Relaxed structures from a DFT study of these cases:
- an N dangling bond (backed by three Ga) with added H near the interface of Al2O3 on GaN(0001)
- an N dangling bond (backed by three Ga) near the interface of Al2O3 on GaN(0001)

They can include metastable forms and reference structures, such as a clean host or a free molecule. Learned potentials proposed many of the starting structures, and made any amorphous part.

A periodic cell (Al52Ga75H4N75O79, charge +2), relaxed in r2SCAN:
285
Lattice="11.4785 0 0 -0.4415 11.47 0 -0.3313 -0.3754 23.6772" pbc="T T T"
N 7.852 5.505 0.049
N 0.786 10.094 0.043
N 8.729 2.467 0.115
N 2.517 4.011 0.077
N 10.942 4.794 0.12
N 6.529 0.18 0.235
N 0.326 1.695 0.191
N 4.741 6.27 0.173
N 6.956 8.56 0.158
N 3.897 9.371 0.189
N 1.676 7.069 0.254
N 10.034 7.84 0.3
N 9.145 10.899 0.288
Ga 5.147 1.492 0.667
Ga 2.149 2.202 0.691
Ga 7.342 3.747 0.669
Ga 4.299 4.476 0.745
Ga 2.535 10.633 0.736
Ga 8.29 0.742 0.845
Ga 10.465 3.019 0.76
Ga 1.213 5.249 0.79
Ga 9.567 6.013 0.798
Ga 6.545 6.759 0.769
Ga 3.473 7.581 0.811
Ga 0.333 8.365 0.828
Ga 5.659 9.836 0.819
Ga 10.957 11.344 0.791
Ga 8.675 9.094 0.882
N 5.178 1.446 2.667
N 2.106 2.206 2.672
N 10.497 2.978 2.72
N 7.39 3.734 2.679
N 4.299 4.494 2.714
N 1.222 5.268 2.741
N 6.524 6.792 2.736
N 2.534 10.626 2.71
N 10.949 11.38 2.741
N 8.281 0.698 2.779
N 9.608 6.02 2.756
N 3.431 7.567 2.756
N 0.349 8.334 2.77
N 8.718 9.097 2.811
N 5.643 9.86 2.763
Ga 3.426 0.938 3.339
Ga 5.636 3.217 3.329
Ga 6.503 0.189 3.365
Ga 0.349 1.701 3.356
Ga 8.724 2.489 3.368
Ga 2.543 3.977 3.357
Ga 10.938 4.752 3.385
Ga 7.838 5.502 3.359
Ga 4.758 6.275 3.355
Ga 1.668 7.045 3.391
Ga 10.055 7.806 3.388
Ga 6.953 8.572 3.403
Ga 3.865 9.359 3.369
Ga 0.791 10.115 3.4
Ga 9.176 10.889 3.396
N 6.513 0.185 5.317
N 3.416 0.939 5.302
N 0.341 1.696 5.318
N 8.736 2.474 5.327
N 5.638 3.227 5.293
N 2.533 3.986 5.319
N 10.937 4.751 5.341
N 7.844 5.52 5.313
N 4.753 6.293 5.311
N 1.657 7.044 5.342
N 10.057 7.811 5.341
N 6.961 8.591 5.348
N 3.86 9.359 5.323
N 0.777 10.108 5.347
N 9.18 10.885 5.347
Ga 5.176 1.453 5.949
Ga 4.305 4.504 5.928
Ga 11.384 -0.078 5.997
Ga 8.281 0.688 5.964
Ga 2.095 2.205 5.978
Ga 10.502 2.968 5.984
Ga 7.399 3.743 5.954
Ga 1.217 5.264 5.993
Ga 9.604 6.029 5.971
Ga 6.522 6.8 5.953
Ga 3.423 7.571 5.954
Ga 0.336 8.326 5.993
Ga 8.738 9.098 5.978
Ga 5.626 9.875 5.961
Ga 2.536 10.634 5.978
N 8.293 0.667 7.915
N 5.172 1.449 7.892
N 2.094 2.199 7.937
N 10.518 2.95 7.943
N 7.414 3.738 7.9
N 4.311 4.51 7.869
N 9.606 6.02 7.918
N 6.539 6.813 7.894
N 3.423 7.572 7.9
N 0.345 8.311 7.943
N 8.764 9.09 7.925
N 5.629 9.88 7.905
N 2.529 10.628 7.924
N -0.074 -0.096 7.951
N 1.215 5.258 7.96
Ga 5.636 3.231 8.509
Ga 4.769 6.297 8.497
Ga 6.979 8.613 8.525
Ga 3.863 9.359 8.548
Ga 6.512 0.2 8.561
Ga 3.423 0.928 8.593
Ga 0.35 1.666 8.645
Ga 8.739 2.449 8.551
Ga 2.572 3.975 8.554
Ga 10.905 4.745 8.592
Ga 7.844 5.525 8.569
Ga 1.676 7.052 8.587
Ga 10.065 7.784 8.599
Ga 0.789 10.079 8.627
Ga 9.195 10.877 8.589
N 5.631 3.255 10.427
N 4.781 6.32 10.412
N 6.986 8.669 10.448
N 6.489 0.25 10.499
N 3.398 0.925 10.539
N 8.741 2.448 10.482
N 2.601 3.976 10.507
N 7.813 5.534 10.522
N 10.068 7.751 10.544
N 3.851 9.375 10.479
N 9.222 10.884 10.528
N 0.346 1.635 10.63
N 10.873 4.744 10.557
N 1.696 7.03 10.56
N 0.8 10.016 10.582
Ga 1.22 5.218 11.019
Ga 7.39 3.722 11.061
Ga 4.374 4.558 11.084
Ga 6.507 6.872 11.088
Ga 3.484 7.59 11.101
Ga 8.768 9.113 11.111
Ga 5.627 9.928 11.077
Ga 8.275 0.672 11.19
Ga 5.144 1.524 11.177
Ga 2.122 2.216 11.223
Ga 10.473 2.931 11.163
Ga 2.534 10.614 11.225
Ga 9.531 6.022 11.298
Ga 0.334 8.238 11.276
Ga -0.513 11.276 11.322
H 8.32 0.579 12.721
O 1.101 5.04 12.841
O 6.587 7.399 12.839
O 4.789 1.943 12.939
O 7.317 3.362 12.871
O 4.783 4.787 12.912
O 3.886 7.513 12.89
O 9.077 8.966 12.927
O 5.326 10.012 12.88
O 1.832 2.464 13.048
O 10.392 3.012 13.084
O 9.033 6.135 13.139
O -0.249 10.717 13.101
O 2.55 10.835 13.091
O 0.226 7.856 13.163
Al 8.142 7.679 13.684
Al 5.602 3.312 13.753
Al 0.504 3.606 13.807
Al 5.296 8.399 13.822
Al 8.722 2.913 13.9
Al 4.037 6.072 13.924
Al 0.844 6.388 13.954
Al 4.155 10.915 13.953
Al 10.569 9.206 14.094
Al 1.132 11.139 14.326
Al 2.837 2.404 14.534
O 8.655 1.333 14.743
O -0.283 5.234 14.832
O 2.438 6.2 14.76
Al 9.344 5.743 14.926
O 6.963 8.636 14.858
O 5.54 0.487 15.011
O 4.118 3.604 14.988
O 4.25 9.436 14.977
O 5.085 6.871 15.065
O 9.646 7.634 15.102
O 3.055 0.738 15.204
O 0.423 0.784 15.199
O 6.659 2.988 15.222
O 8.976 4.028 15.192
O 0.703 9.614 15.232
O 9.438 10.257 15.223
Al 10.146 0.514 15.382
O 1.361 3.149 15.362
Al 7.029 1.184 15.597
O 7.532 5.959 15.651
Al 7.955 9.657 15.951
Al 6.501 7.332 16.137
Al 7.455 4.237 16.289
Al 4.506 0.853 16.503
Al 2.433 6.514 16.505
Al 0.622 2.001 16.649
Al -0.145 5.101 16.641
O 7.253 11.112 16.569
Al 4.33 3.975 16.72
Al 4.075 9.179 16.669
O 10.318 1.487 16.838
O 0.741 6.566 16.854
O 2.602 8.232 16.852
Al 0.967 9.069 16.89
O 9.736 5.839 16.966
Al 9.61 7.622 17.03
O 7.963 8.285 17.088
O 6.145 1.462 17.209
O 3.801 2.378 17.267
O 5.908 4.542 17.356
O 3.208 5.22 17.416
O 5.327 8.07 17.357
O 10.752 8.917 17.439
O 0.025 3.597 17.52
O 3.977 10.772 17.468
O 8.49 3.84 17.778
Al 9.528 2.469 18.039
Al 7.131 0.382 18.087
O 1.513 1.417 18.133
O 1.544 9.856 18.473
Al 9.05 5.375 18.704
O 8.479 1.197 18.773
Al 3.266 2.321 18.95
O 9.684 7.228 19.012
Al 5.063 7.688 19.068
Al 10.263 9.326 19.116
Al 1.525 -0.017 19.205
Al 5.876 4.647 19.18
O 5.897 10.807 19.262
O -0.638 11.041 19.305
Al 0.299 3.482 19.389
O 2.127 3.687 19.377
Al 2.913 5.334 19.375
O 4.635 6.021 19.426
O 3.739 8.824 19.443
O 8.675 10.136 19.38
Al 4.085 10.665 19.367
O 10.549 2.215 19.501
O 10.686 4.968 19.481
O 1.651 6.653 19.451
O 3.384 0.612 19.61
Al 9.854 0.516 19.688
O 4.795 3.279 19.661
O 7.514 5.219 19.706
Al 1.931 8.456 19.652
Al -0.212 6.682 19.83
O 6.488 8.104 19.947
Al 7.102 9.699 19.873
O 0.098 8.52 20.089
O 1.569 -0.275 21.143
O 0.52 3.62 21.322
O 3.026 5.155 21.311
O 3.972 10.634 21.337
O 9.317 0.645 21.424
O 6.711 2.082 21.358
Al 5.221 2.947 21.527
O 5.791 4.772 21.546
O 2.026 8.651 21.479
O 3.401 2.295 21.567
O 8.941 3.865 21.587
Al 7.585 5.138 21.633
O 10.779 6.334 21.575
O 7.226 9.768 21.648
Al 3.156 0.466 21.665
O 8.009 6.924 21.738
Al 2.224 3.65 21.848
O 4.822 7.648 21.757
O 10.016 9.272 21.76
Al 0.463 9.596 21.759
Al 8.333 2.141 21.893
Al 10.592 4.53 21.897
Al 6.621 8.076 21.883
Al 4.467 5.903 21.977
Al 3.655 9.01 22
Al 9.616 7.537 22.144
Al 8.752 10.488 22.138
H -0.027 1.299 22.846
H 6.23 -0.222 22.889
H 1.342 6.722 22.91
N 3.083 0.517 23.656
N 5.252 2.871 23.661
